Relaxed structures: Im-3m Ta(110) on C2/c SrGeO3(100)

11 cells of Ta(110) on 1 of SrGeO3(100), with [3-3-1] along [010]; the film is strained by +1.2% and −4.7% in the plane and +2.5% along its normal. The learned potential PET-MAD placed the film on the substrate, for up to three pairs of terminations. DFT then relaxed up to 6 Å on each side of the interface, with the rest of the substrate held and the rest of the film rigid, and the same atoms of each slab alone.

The interface (24 Ge, 72 O, 24 Sr and 55 Ta atoms), relaxed in r2SCAN+rVV10:
175
Lattice="7.2284 0 0 0 11.2582 0 0 0 48" pbc="T T F"
Sr 5.735 3.284 6.795
O 0.737 2.328 6.906
O 6.209 7.756 6.864
Ge 6.941 6.696 7.939
Ge 0.434 1.014 7.99
O 5.816 1.123 8.044
O 6.642 4.966 8.017
O 1.501 6.646 8.144
O 0.685 10.607 8.129
Sr 5.519 9.557 8.486
O 4.095 3.084 8.705
Sr 1.817 4.088 8.698
O 3.381 8.705 9.154
Ge 4.766 1.653 9.421
O 1.139 1.7 9.518
O 6.236 7.218 9.532
Ge 2.535 7.274 9.475
O 4.08 0.232 10.044
O 3.184 5.782 10.067
Sr 1.911 10.42 10.422
Sr 5.418 4.932 10.535
O 5.788 2.248 10.778
O 1.482 7.774 10.874
Ge 0.349 2.269 11.024
O 0.69 3.957 10.993
Ge 6.931 7.9 11.029
O 6.581 9.579 10.959
O 0.702 1.06 12.171
O 6.527 6.689 12.171
Sr 1.807 5.605 12.425
Sr 5.421 11.234 12.425
O 4.316 4.521 12.679
O 2.913 10.15 12.679
Ge 3.966 3.291 13.821
Ge 3.263 8.92 13.821
O 4.291 1.602 13.884
O 2.937 7.231 13.884
O 2.172 3.377 13.976
O 5.057 9.006 13.976
Sr 1.773 0.714 14.344
Sr 5.456 6.343 14.344
O 0.438 5.376 14.744
O 6.79 11.005 14.744
Ge 1.121 3.921 15.338
O 4.713 3.921 15.338
O 2.515 9.55 15.338
Ge 6.107 9.55 15.338
O 0.438 2.466 15.931
O 6.79 8.095 15.931
Sr 5.456 1.499 16.331
Sr 1.773 7.128 16.331
O 2.172 4.465 16.7
O 5.057 10.095 16.7
O 2.937 0.611 16.791
O 4.291 6.24 16.791
Ge 3.966 4.551 16.854
Ge 3.263 10.18 16.854
O 4.316 3.321 17.996
O 2.913 8.951 17.996
Sr 1.807 2.237 18.25
Sr 5.421 7.866 18.25
O 6.527 1.153 18.504
O 0.702 6.782 18.504
Ge 0.352 5.552 19.646
Ge 6.877 11.181 19.646
O 0.677 3.863 19.709
O 6.552 9.492 19.709
O 1.442 0.009 19.8
O 5.786 5.638 19.8
Sr 5.387 2.975 20.169
Sr 1.841 8.604 20.169
O 3.176 2.008 20.569
O 4.052 7.637 20.569
Ge 2.493 0.553 21.162
O 6.129 0.553 21.162
O 1.099 6.182 21.162
Ge 4.736 6.182 21.162
O 4.052 4.728 21.756
O 3.176 10.357 21.756
Sr 1.841 3.76 22.155
Sr 5.387 9.39 22.155
O 1.442 1.097 22.524
O 5.786 6.727 22.524
O 6.552 2.873 22.616
O 0.677 8.502 22.616
Ge 6.877 1.183 22.679
Ge 0.352 6.813 22.679
O 0.702 5.583 23.821
O 6.527 11.212 23.821
Sr 5.421 4.498 24.075
Sr 1.807 10.128 24.075
O 4.386 9.075 24.33
O 2.579 3.278 24.603
O 4.408 6.214 25.539
O 2.234 7.907 25.548
Ge 4.04 7.892 25.512
O 2.976 0.369 25.613
Ge 3.143 2.072 25.697
O 4.908 2.404 25.658
Sr 1.747 5.226 25.896
Sr 5.455 10.902 25.953
O 0.426 9.909 26.33
O 6.781 4.248 26.418
Ge 1.158 8.477 26.856
Ge 6.092 2.77 26.981
O 4.697 8.619 27.034
O 6.888 1.292 27.16
O 0.392 7.017 27.346
O 2.617 2.317 27.442
Sr 5.485 5.911 27.886
O 3.048 5.002 28.015
Sr 1.396 0.232 28.246
O 2.23 9.032 28.234
O 5.157 3.251 28.439
Ge 3.408 3.417 28.588
Ge 3.998 8.996 28.669
O 4.746 10.498 29.121
Sr 1.808 6.604 29.252
O 4.221 7.428 29.419
O 2.894 3.067 30.254
Ta 4.918 10.639 31.211
Ta 4.364 7.466 31.517
Ta 2.982 1.366 31.678
Ta 5.739 2.368 31.736
Ta 1.049 3.446 31.722
Ta 0.373 0.315 31.776
Ta 3.709 4.484 31.777
Ta 6.32 5.443 31.825
Ta 6.921 8.585 31.783
Ta 2.362 9.537 31.813
Ta 1.702 6.477 32.107
Ta 5.317 0.827 34.034
Ta 4.663 9.088 34.011
Ta 0.717 1.864 34.067
Ta 3.357 2.875 34.058
Ta 5.961 3.886 34.091
Ta 4.013 5.984 34.114
Ta 6.611 7.018 34.096
Ta 0.082 10.072 34.1
Ta 2.678 11.117 34.07
Ta 1.347 4.904 34.165
Ta 2.025 8.068 34.167
Ta 0.384 0.34 36.484
Ta 3.013 1.364 36.484
Ta 5.641 2.387 36.484
Ta 1.041 3.411 36.484
Ta 3.67 4.434 36.484
Ta 6.298 5.458 36.484
Ta 1.698 6.481 36.484
Ta 4.327 7.505 36.484
Ta 6.955 8.528 36.484
Ta 2.355 9.552 36.484
Ta 4.984 10.575 36.484
Ta 5.314 0.853 38.889
Ta 0.714 1.876 38.889
Ta 3.342 2.9 38.889
Ta 5.971 3.923 38.889
Ta 1.371 4.947 38.889
Ta 3.999 5.97 38.889
Ta 6.628 6.994 38.889
Ta 2.028 8.017 38.889
Ta 4.657 9.041 38.889
Ta 0.057 10.064 38.889
Ta 2.685 11.088 38.889
Ta 0.391 0.342 41.162
Ta 3.02 1.366 41.162
Ta 5.648 2.389 41.162
Ta 1.048 3.413 41.162
Ta 3.677 4.436 41.162
Ta 6.305 5.46 41.162
Ta 1.705 6.483 41.162
Ta 4.334 7.507 41.162
Ta 6.962 8.53 41.162
Ta 2.362 9.553 41.162
Ta 4.991 10.577 41.162

The slab of C2/c SrGeO3(100) alone (24 Ge, 72 O and 24 Sr atoms), relaxed in r2SCAN+rVV10:
120
Lattice="7.2284 0 0 0 11.2582 0 0 0 38.4" pbc="T T F"
Sr 5.735 3.284 7.587
O 0.737 2.328 7.698
O 6.209 7.756 7.656
Ge 6.941 6.696 8.731
Ge 0.434 1.014 8.783
O 5.816 1.123 8.836
O 6.642 4.966 8.809
O 1.501 6.646 8.936
O 0.685 10.607 8.921
Sr 5.519 9.557 9.278
O 4.095 3.084 9.497
Sr 1.817 4.088 9.49
O 3.381 8.705 9.946
Ge 4.766 1.653 10.213
O 1.139 1.7 10.31
O 6.236 7.218 10.324
Ge 2.535 7.274 10.267
O 4.08 0.232 10.836
O 3.184 5.782 10.859
Sr 1.911 10.42 11.214
Sr 5.418 4.932 11.327
O 5.788 2.248 11.57
O 1.482 7.774 11.666
Ge 0.349 2.269 11.816
O 0.69 3.957 11.785
Ge 6.931 7.9 11.821
O 6.581 9.579 11.751
O 0.702 1.06 12.963
O 6.527 6.689 12.963
Sr 1.807 5.605 13.217
Sr 5.421 11.234 13.217
O 4.316 4.521 13.471
O 2.913 10.15 13.471
Ge 3.966 3.291 14.613
Ge 3.263 8.92 14.613
O 4.291 1.602 14.676
O 2.937 7.231 14.676
O 2.172 3.377 14.768
O 5.057 9.006 14.768
Sr 1.773 0.714 15.136
Sr 5.456 6.343 15.136
O 0.438 5.376 15.536
O 6.79 11.005 15.536
Ge 1.121 3.921 16.13
O 4.713 3.921 16.13
O 2.515 9.55 16.13
Ge 6.107 9.55 16.13
O 0.438 2.466 16.723
O 6.79 8.095 16.723
Sr 5.456 1.499 17.123
Sr 1.773 7.128 17.123
O 2.172 4.465 17.492
O 5.057 10.095 17.492
O 2.937 0.611 17.583
Ge 3.966 4.551 17.646
O 4.291 6.24 17.583
Ge 3.263 10.18 17.646
O 4.316 3.321 18.788
O 2.913 8.951 18.788
Sr 1.807 2.237 19.042
Sr 5.421 7.866 19.042
O 6.527 1.153 19.296
O 0.702 6.782 19.296
Ge 0.352 5.552 20.438
Ge 6.877 11.181 20.438
O 0.677 3.863 20.501
O 6.552 9.492 20.501
O 1.442 0.009 20.593
O 5.786 5.638 20.593
Sr 5.387 2.975 20.961
Sr 1.841 8.604 20.961
O 3.176 2.008 21.361
O 4.052 7.637 21.361
Ge 2.493 0.553 21.954
O 6.129 0.553 21.954
O 1.099 6.182 21.954
Ge 4.736 6.182 21.954
O 4.052 4.728 22.548
O 3.176 10.357 22.548
Sr 1.841 3.76 22.948
Sr 5.387 9.39 22.948
O 1.442 1.097 23.316
O 5.786 6.727 23.316
O 6.552 2.873 23.408
O 0.677 8.502 23.408
Ge 6.877 1.183 23.471
Ge 0.352 6.813 23.471
O 0.702 5.583 24.613
O 6.527 11.212 24.613
Sr 5.421 4.498 24.867
Sr 1.807 10.128 24.867
O 4.226 9.184 25.089
O 2.845 3.425 25.288
O 4.459 6.282 26.1
Ge 3.983 7.916 26.205
O 2.883 0.543 26.398
Ge 3.264 2.223 26.445
O 5.042 2.323 26.529
O 2.196 7.883 26.464
Sr 1.784 5.249 26.693
Sr 5.514 10.95 26.88
O 6.81 4.291 27.195
O 0.469 9.831 27.302
O 4.755 8.491 27.719
Ge 6.148 2.844 27.879
Ge 1.218 8.402 27.882
O 2.662 2.685 28.105
O 6.992 1.402 28.189
Sr 5.566 6.13 28.445
O 0.6 6.928 28.528
O 3.279 5.393 28.589
Sr 1.824 0.316 28.664
O 2.237 8.948 29.248
O 4.281 10.755 29.211
O 5.169 3.472 29.252
Ge 3.411 3.792 29.321
Ge 4.067 9.068 29.313
O 4.44 7.731 30.329
Sr 2.307 6.461 30.454
O 2.632 4 30.812

The strained slab of Im-3m Ta(110) alone (55 Ta atoms), relaxed in r2SCAN+rVV10:
55
Lattice="7.2284 0 0 0 11.2582 0 0 0 22.4" pbc="T T F"
Ta 0.36 0.365 6.521
Ta 2.988 1.388 6.521
Ta 5.617 2.412 6.521
Ta 1.017 3.435 6.521
Ta 3.645 4.458 6.521
Ta 6.273 5.482 6.521
Ta 1.674 6.506 6.521
Ta 4.303 7.529 6.521
Ta 6.931 8.553 6.521
Ta 2.331 9.576 6.521
Ta 4.96 10.6 6.521
Ta 5.289 0.877 8.819
Ta 0.689 1.9 8.818
Ta 3.318 2.923 8.818
Ta 5.946 3.947 8.818
Ta 1.346 4.971 8.818
Ta 3.975 5.994 8.818
Ta 6.603 7.017 8.818
Ta 2.003 8.041 8.819
Ta 4.632 9.064 8.818
Ta 0.032 10.088 8.818
Ta 2.661 11.111 8.818
Ta 0.36 0.365 11.2
Ta 2.989 1.389 11.2
Ta 5.617 2.412 11.2
Ta 1.017 3.436 11.2
Ta 3.646 4.459 11.2
Ta 6.274 5.483 11.2
Ta 1.674 6.506 11.2
Ta 4.303 7.53 11.2
Ta 6.931 8.553 11.2
Ta 2.331 9.577 11.2
Ta 4.96 10.6 11.2
Ta 5.29 0.878 13.605
Ta 0.69 1.901 13.605
Ta 3.318 2.925 13.605
Ta 5.947 3.948 13.605
Ta 1.347 4.972 13.605
Ta 3.975 5.995 13.605
Ta 6.604 7.019 13.605
Ta 2.004 8.042 13.605
Ta 4.633 9.066 13.605
Ta 0.033 10.089 13.605
Ta 2.661 11.113 13.605
Ta 0.367 0.367 15.878
Ta 2.996 1.391 15.878
Ta 5.624 2.414 15.878
Ta 1.024 3.438 15.878
Ta 3.653 4.461 15.878
Ta 6.281 5.484 15.878
Ta 1.681 6.508 15.878
Ta 4.31 7.532 15.878
Ta 6.938 8.555 15.878
Ta 2.338 9.578 15.878
Ta 4.967 10.602 15.878
